Relaxed structures from a DFT study of these cases:
- an O vacancy with added Se near the interface of amorphous Al2O3 on amorphous InGaZnO4
- an O vacancy near the interface of amorphous Al2O3 on amorphous InGaZnO4

They can include metastable forms and reference structures, such as a clean host or a free molecule. Learned potentials proposed many of the starting structures, and made any amorphous part.

A periodic cell (Al52Ga20In20O157SeZn20, charge +4), relaxed in HSE06:
270
Lattice="11 0 0 0 11 0 0 0 25.6374" pbc="T T T"
O 7.548 9.46 0.244
O 0.246 9.907 0.221
Ga 8.297 3.726 0.299
In 2.585 3.953 0.496
O 5.644 7.182 0.613
Zn 6.949 0.241 0.708
Zn 3.557 0.561 0.696
Ga 5.686 5.309 1.045
In 9.385 9.08 1.035
O 8.965 5.307 1.06
In 3.551 7.489 1.105
O 5.854 3.251 1.167
In 10.929 6.132 1.151
O 1.381 7.714 1.162
O 3.837 5.369 1.363
O 9.097 2.665 1.612
Zn 0.004 2.906 1.623
O 0.407 0.964 1.726
O 3.089 2.216 1.685
O 3.277 9.916 1.721
Zn 1.41 9.663 1.813
O 0.9 4.508 2.212
O 5.798 0.323 2.395
O 8.721 10.627 2.416
O 9.612 7.544 2.519
Ga 5.746 2.154 2.557
O 6.369 5.629 2.839
Zn 8.408 5.824 2.879
Ga 10.288 0.343 3.009
O 4.259 7.748 3.098
Ga 2.837 2.072 3.465
Zn 8.825 2.93 3.483
O 0.314 9.757 3.462
In 4.196 9.932 3.556
O 7.109 2.173 3.82
O 1.019 6.749 3.803
O 4.582 2.747 3.898
Zn 4.929 4.761 3.884
Ga 10.679 8.001 3.947
Ga 1.323 4.913 3.986
In 7.3 10.956 4.073
O 9.313 4.606 4.243
Zn 2.845 7.167 4.283
In 5.99 7.397 4.265
O 10.071 1.497 4.43
O 1.625 3.06 4.358
O 2.901 0.504 4.455
O 5.93 9.465 4.535
O 3.185 5.235 4.604
O 7.86 6.977 4.989
Zn 1.446 10.171 4.997
O 2.893 8.915 5.121
Ga 5.826 2.546 5.423
O 8.669 10.063 5.393
O 6.154 4.377 5.494
Zn 0.155 2.942 5.616
O 10.607 8.184 5.757
O 6.677 1.017 5.946
In 8.238 5.092 5.9
O 0.859 4.906 5.971
O 5.009 6.947 6.113
In 9.693 0.535 6.336
In 2.819 4.129 6.408
Zn 2.949 0.996 6.494
In 8.607 8.27 6.513
O 4.277 2.473 6.594
Zn 0.256 6.577 6.671
O 0.673 10.765 6.676
In 3.827 8.401 6.899
O 9.846 2.559 7.03
O 1.654 2.463 7.118
Zn 5.635 5.456 7.258
O 9.364 6.363 7.338
O 4.133 10.547 7.284
O 1.721 7.757 7.583
In 6.365 10.891 7.599
O 7.453 4.419 7.736
O 7.067 8.92 7.785
Ga 0.775 9.343 7.821
O 8.468 0.443 8.079
O 4.021 4.582 8.099
In 8.112 2.552 8.39
Ga 4.478 2.74 8.513
O 6.127 1.882 8.649
In 0.32 2.925 8.641
O 10.139 9.079 8.681
Zn 8.559 5.512 8.943
O 4.114 8.444 9.008
O 5.956 6.232 9.147
Ga 3.83 10.395 9.145
O 1.931 9.889 9.27
O 3.406 1.33 9.433
O 9.494 3.728 9.548
Zn 2.275 7.719 9.535
In 6.21 8.248 9.534
O 5.651 10.404 9.77
O 10.817 1.258 9.902
In 9.317 10.777 9.858
O 1.702 3.686 10.039
Ga 4.719 5.309 10.12
Ga 10.043 7.865 10.13
Zn 1.54 0.471 10.211
O 8.401 7.024 10.188
O 0.58 6.929 10.339
O 4.643 3.475 10.355
Zn 6.153 1.233 10.528
O 8.088 1.336 10.623
O 3.227 6.387 10.705
Ga 3.056 2.698 10.986
In 1.439 5.31 11.328
O 9.836 9.322 11.316
In 9.584 2.526 11.354
O 2.115 1.323 11.81
O 5.492 5.967 11.841
Zn 7.435 6.481 11.818
Ga 4.246 7.541 11.92
O 3.312 9.263 11.903
O 5.883 8.528 11.959
O 10.77 4.105 12.051
O 5.191 1.199 12.194
O 8.243 4.689 12.418
Zn 4.946 10.313 12.354
O 2.949 3.995 12.491
O 10.121 1.148 12.846
Ga 9.812 8.799 13.08
Ga 0.93 1.067 13.164
O 8.235 7.75 13.2
Se 9.883 5.028 13.257
Zn 4.377 5.202 13.326
O 0.575 8.042 13.399
Ga 2.24 9 13.381
O 3.44 7.136 13.52
Ga 5.854 1.985 13.666
O 5.662 3.824 13.76
O 1.125 5.295 13.831
Ga 6.663 8.491 13.789
O 7.716 2.35 13.943
Al 7.385 4.101 13.878
Al 2.042 3.784 13.954
O 1.439 10.578 14.018
O 6.211 10.241 14.08
O 1.055 2.465 14.303
O 9.537 9.866 14.536
In 9.147 0.973 14.737
Al 0.702 6.79 14.669
O 7.433 5.486 14.979
O 3.111 9.138 15.074
O 5.781 7.596 15.246
O 5.227 1.465 15.348
Al 3.688 7.465 15.396
O 4.141 5.683 15.469
O 10.175 7.09 15.499
O 2.99 3.501 15.557
Al 6.104 10.941 15.705
O 1.977 6.782 15.833
Al 1.968 10.337 15.773
Al 5.835 5.711 15.897
Al 9.88 8.87 15.975
Al 1.145 2.423 16.148
Al 8.581 6.439 16.079
O 7.765 0.282 16.21
O 10.351 1.97 16.177
O 2.151 0.996 16.308
Al 2.418 5.104 16.262
O 8.241 8.22 16.348
Al 4.532 2.779 16.382
O 0.45 9.569 16.437
O 0.674 4.192 16.494
O 5.765 4.057 16.717
O 5.502 9.722 16.797
Al 9.828 3.484 16.953
O 8.909 5.001 17.049
Al 6.565 8.244 16.952
O 8.081 2.718 17.31
O 6.767 6.372 17.324
O 3.989 7.63 17.341
Al 7.285 4.226 17.637
O 2.708 10.115 17.624
Al 7.898 1.06 17.814
O 4.211 1.979 17.896
Al 4.191 9.282 17.898
O 2.623 5.161 17.977
O 1.428 2.465 18.131
Al 2.587 1.006 18.18
Al 0.952 9.506 18.173
Al 2.799 6.851 18.441
O 6.44 0.492 18.622
Al 1.141 4.266 18.613
O 1.403 7.871 18.606
O 10.233 3.388 18.691
O 6.773 8.472 18.713
O 10.223 9.011 18.677
O 9.362 0.721 18.751
O 0.886 0.141 18.924
O 0.066 5.659 18.872
Al 10.887 1.722 18.962
Al 7.222 6.758 19.172
O 7.494 4.701 19.32
O 8.951 6.764 19.348
Al 10.715 7.353 19.328
Al 9.437 4.99 19.379
Al 5.095 1.479 19.465
O 4.557 9.294 19.652
Al 9.488 10.222 19.72
O 3.378 0.801 19.845
Al 6.371 9.924 19.838
O 3.487 6.711 20.038
O 5.958 6.341 20.336
O 5.978 2.772 20.435
O 1.861 4.213 20.352
O 7.984 10.168 20.53
O 0.477 1.836 20.627
Al 0.983 0.101 20.84
Al 6.127 4.582 20.82
Al 4.868 7.71 20.825
O 5.575 0.323 20.883
O 2.072 9.694 20.861
O 0.131 7.384 21.041
Al 3.771 10.403 20.99
O 9.787 4.664 21.056
Al 2.946 5.427 21.106
O 10.426 10.336 21.157
Al 1.339 3.005 21.542
O 6.23 8.745 21.453
O 4.373 4.516 21.651
Al 6.59 1.632 21.821
Al 1.675 8.121 21.819
Al 0.09 5.741 21.926
O 3.632 8.287 22.038
O 1.87 6.261 22.218
Al 7.596 9.601 22.169
O 8.242 2.328 22.259
O 7.171 4.841 22.31
O 2.705 2.399 22.523
Al 8.832 4.163 22.459
O 1.028 0.346 22.628
O 0.525 4.004 22.694
O 3.888 10.924 22.778
Al 4.144 3.325 22.941
Al 10.594 10.184 22.948
O 7.003 0.096 23.023
O 9.049 9.046 23.031
O 5.605 2.356 23.138
O 9.798 5.903 23.173
O 0.747 8.777 23.301
Al 2.489 0.812 23.355
O 5.025 6.464 23.531
Al 6.561 5.763 23.707
Al 4.146 7.929 23.668
Al 9.273 7.433 23.804
Al 5.365 10.848 23.766
Al 8.68 1.683 23.869
O 9.983 0.517 24.201
O 9.321 3.507 24.202
O 7.569 7.151 24.21
O 5.371 9.137 24.25
Al 0.097 3.939 24.36
O 4.064 3.467 24.699
O 2.841 8.065 24.816
O 2.156 0.53 25.013
Al 5.724 2.647 25.027
Al 1.04 8.373 25.038
O 6.68 4.604 25.083
O 7.504 1.958 25.193
Al 6.545 8.217 25.199
O 5.211 0.812 25.264
O 0.594 2.576 25.349
O 1.006 5.138 25.25
O 10.258 7.651 25.267
Al 0.436 0.747 25.493

A periodic cell (Al52Ga20In20O157SeZn20, charge +3, net moment 1 μB), relaxed in HSE06:
270
Lattice="11 0 0 0 11 0 0 0 25.6374" pbc="T T T"
O 7.535 9.461 0.229
O 0.223 9.908 0.204
Ga 8.28 3.735 0.296
In 2.561 3.974 0.496
O 5.652 7.196 0.64
Zn 6.912 0.233 0.694
Zn 3.52 0.574 0.691
O 8.953 5.319 1.046
In 9.371 9.08 1.034
Ga 5.67 5.316 1.053
In 10.918 6.134 1.11
In 3.544 7.511 1.089
O 1.367 7.719 1.127
O 5.833 3.246 1.167
O 3.821 5.394 1.329
O 9.084 2.683 1.609
Zn 10.998 2.912 1.618
O 0.376 0.967 1.712
O 3.071 2.226 1.673
O 3.278 9.908 1.696
Zn 1.407 9.663 1.789
O 0.907 4.53 2.167
O 5.805 0.327 2.388
O 8.738 10.605 2.438
O 9.633 7.536 2.504
Ga 5.765 2.157 2.566
O 6.376 5.616 2.84
Zn 8.422 5.813 2.884
Ga 10.304 0.331 3.033
O 4.273 7.748 3.085
Ga 2.856 2.084 3.462
Zn 8.848 2.922 3.497
O 0.347 9.755 3.452
In 4.21 9.929 3.538
O 7.127 2.17 3.822
O 1.075 6.754 3.779
O 4.603 2.746 3.907
Zn 4.983 4.75 3.943
Ga 10.719 7.988 3.921
Ga 1.35 4.918 3.962
In 7.325 10.956 4.093
O 9.337 4.609 4.237
O 1.579 3.061 4.266
Zn 2.898 7.158 4.315
In 6.017 7.398 4.253
O 2.92 0.506 4.433
O 10.067 1.488 4.446
O 5.957 9.459 4.499
O 3.214 5.213 4.598
O 7.883 6.972 4.996
Zn 1.465 10.155 5.012
O 2.938 8.927 5.117
Ga 5.871 2.539 5.448
O 8.69 10.089 5.436
O 6.221 4.367 5.522
Zn 0.19 2.93 5.604
O 10.634 8.185 5.72
O 6.708 0.998 5.95
In 8.304 5.095 5.927
O 0.899 4.926 5.961
O 5.021 6.947 6.093
In 9.7 0.559 6.402
In 2.847 4.151 6.435
Zn 3.01 1.002 6.472
In 8.645 8.284 6.514
O 4.319 2.489 6.592
Zn 0.332 6.62 6.671
O 0.683 10.778 6.662
In 3.901 8.448 6.902
O 1.68 2.444 7.021
O 9.855 2.603 7.038
Zn 5.696 5.497 7.281
O 9.431 6.404 7.336
O 4.208 10.584 7.271
O 1.773 7.824 7.569
In 6.468 10.922 7.655
O 7.535 4.463 7.779
O 7.108 8.92 7.8
Ga 0.805 9.4 7.856
O 4.085 4.606 8.072
O 8.519 0.498 8.175
In 8.194 2.625 8.531
Ga 4.55 2.777 8.506
O 6.194 1.932 8.647
In 0.359 2.876 8.599
O 10.159 9.197 8.696
Zn 8.656 5.579 8.954
O 4.229 8.51 9.002
Ga 3.942 10.448 9.139
O 6.003 6.26 9.161
O 2.028 9.923 9.244
O 3.488 1.356 9.429
Zn 2.369 7.872 9.541
O 9.662 3.878 9.6
In 6.315 8.266 9.604
O 10.957 1.237 9.798
O 1.868 3.687 9.778
O 5.761 10.474 9.791
In 9.383 10.968 10.022
Ga 10.025 7.987 10.109
Zn 1.64 0.486 10.209
Ga 4.786 5.343 10.154
O 0.594 7.081 10.219
O 8.423 7.069 10.227
O 4.722 3.504 10.346
Zn 6.231 1.337 10.565
O 8.181 1.641 10.623
O 3.256 6.435 10.63
Ga 3.11 2.735 10.946
In 1.397 5.339 10.884
O 9.842 9.386 11.371
In 9.504 3.007 11.6
O 2.13 1.392 11.8
O 5.485 5.978 11.888
Zn 7.591 6.284 11.893
Ga 4.257 7.543 11.915
O 5.886 8.548 11.919
O 3.291 9.278 11.851
O 5.185 1.215 12.182
O 0.21 4.181 12.154
O 2.897 4.088 12.332
Zn 4.932 10.325 12.317
O 8.25 4.514 12.428
O 10.093 1.288 12.8
Ga 0.897 1.055 13.11
Ga 9.829 8.748 13.117
O 8.256 7.697 13.197
Al 1.483 3.892 13.339
Zn 4.295 5.1 13.284
Ga 2.239 8.938 13.357
O 3.384 7.26 13.503
O 0.537 7.921 13.462
Ga 5.773 1.978 13.706
Ga 6.677 8.469 13.739
O 5.637 3.81 13.798
Al 7.386 4.048 13.868
O 1.342 10.522 13.942
O 7.626 2.263 13.995
O 6.196 10.216 14.037
O 1.147 2.468 14.243
O 1.563 5.263 14.388
O 9.495 9.83 14.549
Se 10.076 4.419 14.638
In 9.112 0.927 14.707
Al 0.714 6.786 14.85
O 7.406 5.463 14.985
O 3.14 9.24 15.044
O 5.752 7.611 15.201
O 4.165 5.701 15.321
O 5.156 1.427 15.382
Al 3.74 7.558 15.352
O 10.197 7.117 15.728
Al 1.899 10.327 15.716
Al 6.061 10.908 15.659
O 2.887 3.391 15.883
Al 2.568 5.141 15.943
Al 5.821 5.665 15.856
O 2.064 6.971 15.967
Al 9.809 8.883 16.05
Al 1.195 2.438 16.066
O 0.063 4.107 16.136
O 7.717 0.195 16.207
O 10.321 1.772 16.232
Al 8.541 6.406 16.154
O 2.08 0.944 16.323
O 8.163 8.197 16.344
O 0.409 9.582 16.422
Al 4.426 2.722 16.451
O 5.644 4.048 16.75
O 5.464 9.724 16.784
Al 6.481 8.219 16.934
Al 9.569 3.246 16.968
O 8.761 4.905 17.134
O 7.878 2.61 17.307
O 6.692 6.359 17.31
O 4.064 7.633 17.315
Al 7.144 4.157 17.678
O 2.45 5.168 17.745
O 2.663 10.08 17.654
Al 7.802 0.942 17.812
Al 4.166 9.289 17.885
O 4.153 1.891 17.961
O 1.308 2.561 18.03
Al 0.913 9.496 18.143
Al 2.51 0.976 18.166
Al 2.713 6.846 18.23
O 1.324 7.845 18.573
O 10.163 8.992 18.633
O 6.364 0.423 18.666
O 9.281 0.664 18.744
O 10.023 3.284 18.678
Al 1.23 4.275 18.684
O 6.714 8.45 18.711
O 0.841 0.161 18.873
Al 10.8 1.704 18.908
O 0.037 5.56 18.865
Al 7.16 6.729 19.137
O 8.906 6.704 19.232
O 7.381 4.664 19.343
Al 9.369 4.914 19.296
Al 10.664 7.301 19.261
Al 5.018 1.436 19.507
O 4.502 9.293 19.646
Al 9.435 10.179 19.712
Al 6.321 9.895 19.845
O 3.253 0.794 19.903
O 3.426 6.671 19.878
O 1.929 4.163 20.334
O 5.907 6.337 20.33
O 5.903 2.744 20.453
O 7.939 10.128 20.54
O 0.462 1.853 20.561
Al 4.797 7.702 20.727
Al 0.973 0.116 20.79
Al 6.082 4.573 20.814
O 2.016 9.662 20.839
O 5.497 0.299 20.909
O 9.707 4.668 21.01
O 0.037 7.375 20.988
Al 3.71 10.38 20.993
Al 2.937 5.458 21.051
O 10.408 10.348 21.118
O 6.159 8.728 21.444
Al 1.329 2.978 21.527
O 4.342 4.545 21.657
Al 6.538 1.616 21.829
Al 1.598 8.101 21.767
Al 0.01 5.733 21.867
O 3.579 8.197 21.988
O 1.796 6.246 22.129
O 8.196 2.314 22.25
Al 7.532 9.574 22.172
O 7.123 4.831 22.309
Al 8.784 4.15 22.429
O 2.684 2.404 22.534
O 1 0.367 22.584
O 0.468 3.987 22.638
O 3.827 10.874 22.787
Al 4.116 3.347 22.946
Al 10.562 10.194 22.908
O 6.948 0.079 23.014
O 9.014 9.046 23.005
O 5.566 2.358 23.143
O 9.759 5.901 23.145
Al 2.452 0.81 23.346
O 0.706 8.776 23.265
O 4.983 6.433 23.602
Al 4.116 7.909 23.631
Al 6.532 5.755 23.712
Al 9.247 7.435 23.782
Al 5.317 10.827 23.761
Al 8.656 1.691 23.864
O 9.957 0.516 24.173
O 9.288 3.507 24.179
O 7.541 7.154 24.187
O 5.345 9.115 24.229
Al 0.071 3.933 24.321
O 4.04 3.471 24.704
O 2.816 8.079 24.783
O 2.118 0.53 25.002
Al 5.694 2.639 25.031
Al 1.018 8.382 25.009
O 6.67 4.606 25.091
O 7.479 1.949 25.187
O 0.986 5.135 25.199
O 10.235 7.655 25.241
Al 6.525 8.213 25.191
O 5.175 0.801 25.253
O 0.551 2.574 25.325
Al 0.4 0.749 25.486

A periodic cell (Al52Ga20In20O157SeZn20, charge +3, net moment 1 μB), relaxed in HSE06:
270
Lattice="11 0 0 0 11 0 0 0 25.6374" pbc="T T T"
O 7.546 9.457 0.243
O 0.248 9.912 0.208
Ga 8.291 3.728 0.288
In 2.575 3.961 0.47
O 5.644 7.179 0.594
Zn 6.94 0.238 0.708
Zn 3.553 0.571 0.687
Ga 5.681 5.309 1.033
O 8.948 5.316 1.044
In 9.388 9.09 1.026
In 10.918 6.14 1.128
In 3.552 7.496 1.088
O 1.383 7.719 1.142
O 5.856 3.258 1.158
O 3.829 5.376 1.332
O 9.098 2.68 1.607
Zn 0.006 2.92 1.621
O 0.396 0.975 1.715
O 3.094 2.232 1.667
O 3.278 9.918 1.7
Zn 1.412 9.666 1.8
O 0.894 4.538 2.184
O 5.791 0.336 2.389
O 8.718 10.633 2.41
O 9.616 7.547 2.504
Ga 5.742 2.168 2.553
O 6.364 5.633 2.827
Zn 8.404 5.826 2.871
Ga 10.285 0.352 3.007
O 4.262 7.75 3.081
Ga 2.835 2.094 3.448
O 0.315 9.766 3.445
Zn 8.824 2.941 3.481
In 4.193 9.941 3.539
O 7.107 2.186 3.809
O 1.036 6.766 3.791
O 4.58 2.762 3.893
Zn 4.941 4.772 3.904
Ga 10.685 8.006 3.929
Ga 1.325 4.929 3.969
In 7.297 10.973 4.072
O 9.314 4.621 4.233
O 1.576 3.071 4.28
Zn 2.864 7.171 4.29
In 5.997 7.406 4.253
O 2.897 0.519 4.425
O 10.052 1.503 4.425
O 5.933 9.471 4.506
O 3.185 5.232 4.601
O 7.863 6.987 4.985
Zn 1.44 10.184 4.992
O 2.9 8.938 5.094
Ga 5.829 2.564 5.428
O 8.659 10.092 5.402
O 6.178 4.39 5.49
Zn 0.157 2.941 5.589
O 10.597 8.197 5.731
O 6.668 1.025 5.934
In 8.262 5.105 5.908
O 0.864 4.931 5.961
O 4.998 6.962 6.091
In 9.665 0.569 6.357
In 2.808 4.155 6.433
Zn 2.962 1.023 6.461
In 8.607 8.294 6.509
O 4.277 2.506 6.585
O 0.643 10.789 6.646
Zn 0.278 6.616 6.667
In 3.85 8.451 6.877
O 1.629 2.449 7.019
O 9.808 2.61 7.009
O 4.152 10.593 7.245
Zn 5.655 5.499 7.265
O 9.381 6.4 7.336
O 1.728 7.826 7.551
In 6.397 10.927 7.615
O 7.462 4.47 7.747
O 7.053 8.934 7.764
Ga 0.756 9.397 7.822
O 8.463 0.501 8.113
O 4.055 4.615 8.076
In 8.118 2.616 8.464
Ga 4.484 2.776 8.509
O 6.131 1.933 8.649
In 0.292 2.882 8.589
O 10.106 9.178 8.662
Zn 8.575 5.567 8.947
O 4.157 8.524 8.971
Ga 3.871 10.461 9.111
O 5.951 6.268 9.166
O 1.954 9.934 9.242
O 3.426 1.353 9.403
Zn 2.307 7.883 9.52
O 9.54 3.831 9.562
In 6.232 8.287 9.555
O 1.853 3.714 9.699
O 10.872 1.258 9.821
O 5.697 10.46 9.755
In 9.33 10.912 9.926
Ga 4.71 5.346 10.131
Ga 9.965 7.969 10.095
Zn 1.571 0.506 10.208
O 0.53 7.062 10.191
O 8.341 7.1 10.173
O 4.639 3.507 10.363
Zn 6.156 1.295 10.549
O 8.104 1.524 10.603
O 3.197 6.459 10.594
In 1.364 5.341 10.848
Ga 3.021 2.782 10.943
O 9.785 9.387 11.325
In 9.427 2.825 11.518
O 2.117 1.407 11.786
Zn 7.372 6.437 11.794
O 0.213 3.865 11.874
O 5.389 5.962 11.877
Ga 4.186 7.52 11.933
O 5.824 8.521 11.946
O 3.264 9.266 11.892
O 5.203 1.178 12.209
O 8.063 4.583 12.247
O 2.757 4.2 12.343
Zn 4.907 10.306 12.36
O 10.12 1.284 12.845
Ga 9.751 8.82 13.088
Ga 0.932 1.108 13.161
O 8.176 7.76 13.171
Al 1.302 3.895 13.268
Se 9.803 5.247 13.279
Zn 4.205 5.101 13.355
Ga 2.198 8.982 13.378
O 3.314 7.152 13.505
O 0.5 8.087 13.454
Ga 5.808 1.971 13.709
O 5.582 3.795 13.74
Al 7.311 4.114 13.789
Ga 6.604 8.467 13.793
O 7.681 2.366 13.931
O 0.692 5.377 13.931
O 1.425 10.602 13.988
O 6.17 10.216 14.086
O 1.241 2.534 14.259
O 9.487 9.91 14.526
In 9.146 1.03 14.743
Al 0.63 6.895 14.787
O 7.334 5.492 14.916
O 3.036 9.111 15.09
O 5.677 7.579 15.224
O 5.252 1.434 15.4
O 4.101 5.625 15.411
Al 3.654 7.435 15.37
O 10.122 7.171 15.614
Al 6.118 10.91 15.714
O 1.979 6.712 15.826
Al 1.909 10.333 15.758
O 3.016 3.37 15.909
Al 5.785 5.644 15.88
Al 8.509 6.436 16.025
Al 9.771 8.936 16.002
O 10.432 2.017 16.08
Al 1.328 2.498 16.094
O 7.784 0.239 16.217
Al 2.453 5.013 16.245
O 2.115 0.948 16.342
O 8.118 8.239 16.261
O 0.39 9.579 16.429
Al 4.537 2.711 16.485
O 0.678 4.199 16.549
O 5.764 4.019 16.745
O 5.468 9.715 16.803
Al 9.899 3.495 16.898
Al 6.476 8.205 16.932
O 8.884 4.97 16.953
O 8.108 2.667 17.269
O 6.744 6.353 17.281
O 3.985 7.612 17.331
Al 7.316 4.167 17.595
O 2.668 10.075 17.651
Al 7.901 1.033 17.814
Al 4.161 9.269 17.894
O 4.234 1.854 17.969
O 2.621 5.173 17.982
Al 2.564 0.968 18.206
O 1.442 2.448 18.18
Al 0.922 9.491 18.157
Al 2.778 6.845 18.424
O 6.463 0.451 18.649
Al 1.151 4.258 18.576
O 1.367 7.85 18.585
O 9.367 0.711 18.746
O 10.207 3.372 18.665
O 6.75 8.433 18.694
O 10.185 8.994 18.66
O 0.859 0.118 18.934
O 0.055 5.632 18.885
Al 10.89 1.725 18.951
Al 7.206 6.717 19.123
O 7.492 4.66 19.282
O 8.933 6.726 19.31
Al 10.688 7.327 19.301
Al 9.433 4.952 19.369
Al 5.081 1.407 19.511
O 4.556 9.271 19.646
Al 9.492 10.218 19.716
Al 6.377 9.89 19.821
O 3.332 0.741 19.916
O 3.473 6.72 20.032
O 1.853 4.211 20.348
O 5.949 6.303 20.301
O 5.968 2.735 20.446
O 7.987 10.137 20.524
O 0.452 1.825 20.634
Al 0.987 0.092 20.826
Al 6.122 4.551 20.791
Al 4.879 7.687 20.798
O 5.581 0.277 20.907
O 2.027 9.643 20.852
O 0.095 7.363 21.025
Al 3.738 10.31 21.022
O 9.766 4.644 21.054
Al 2.941 5.42 21.084
O 10.421 10.332 21.157
O 6.247 8.701 21.444
Al 1.335 2.995 21.523
O 4.368 4.504 21.636
Al 6.59 1.606 21.817
Al 1.637 8.1 21.795
Al 0.079 5.721 21.902
O 3.655 8.33 22.009
O 1.867 6.267 22.197
Al 7.594 9.583 22.159
O 8.235 2.314 22.255
O 7.157 4.826 22.293
Al 8.814 4.142 22.449
O 2.696 2.395 22.518
O 1.034 0.322 22.621
O 0.527 4 22.679
O 3.878 10.908 22.794
Al 4.142 3.31 22.922
Al 10.592 10.177 22.938
O 7.017 0.083 23.029
O 9.047 9.04 23.032
O 5.597 2.328 23.135
O 9.804 5.891 23.171
Al 2.485 0.811 23.348
O 0.731 8.758 23.291
O 5.019 6.477 23.496
Al 4.151 7.95 23.642
Al 6.549 5.762 23.682
Al 9.276 7.424 23.792
Al 5.368 10.855 23.76
Al 8.671 1.67 23.864
O 9.984 0.517 24.195
O 9.311 3.501 24.191
O 7.567 7.143 24.193
O 5.38 9.141 24.241
Al 0.085 3.951 24.341
O 4.063 3.468 24.682
O 2.845 8.076 24.795
O 2.149 0.548 25.009
Al 5.721 2.648 25.019
Al 1.042 8.373 25.024
O 6.668 4.602 25.06
O 7.501 1.956 25.19
O 1 5.151 25.224
Al 6.551 8.214 25.184
O 5.212 0.812 25.264
O 0.586 2.591 25.341
O 10.252 7.654 25.26
Al 0.43 0.758 25.485
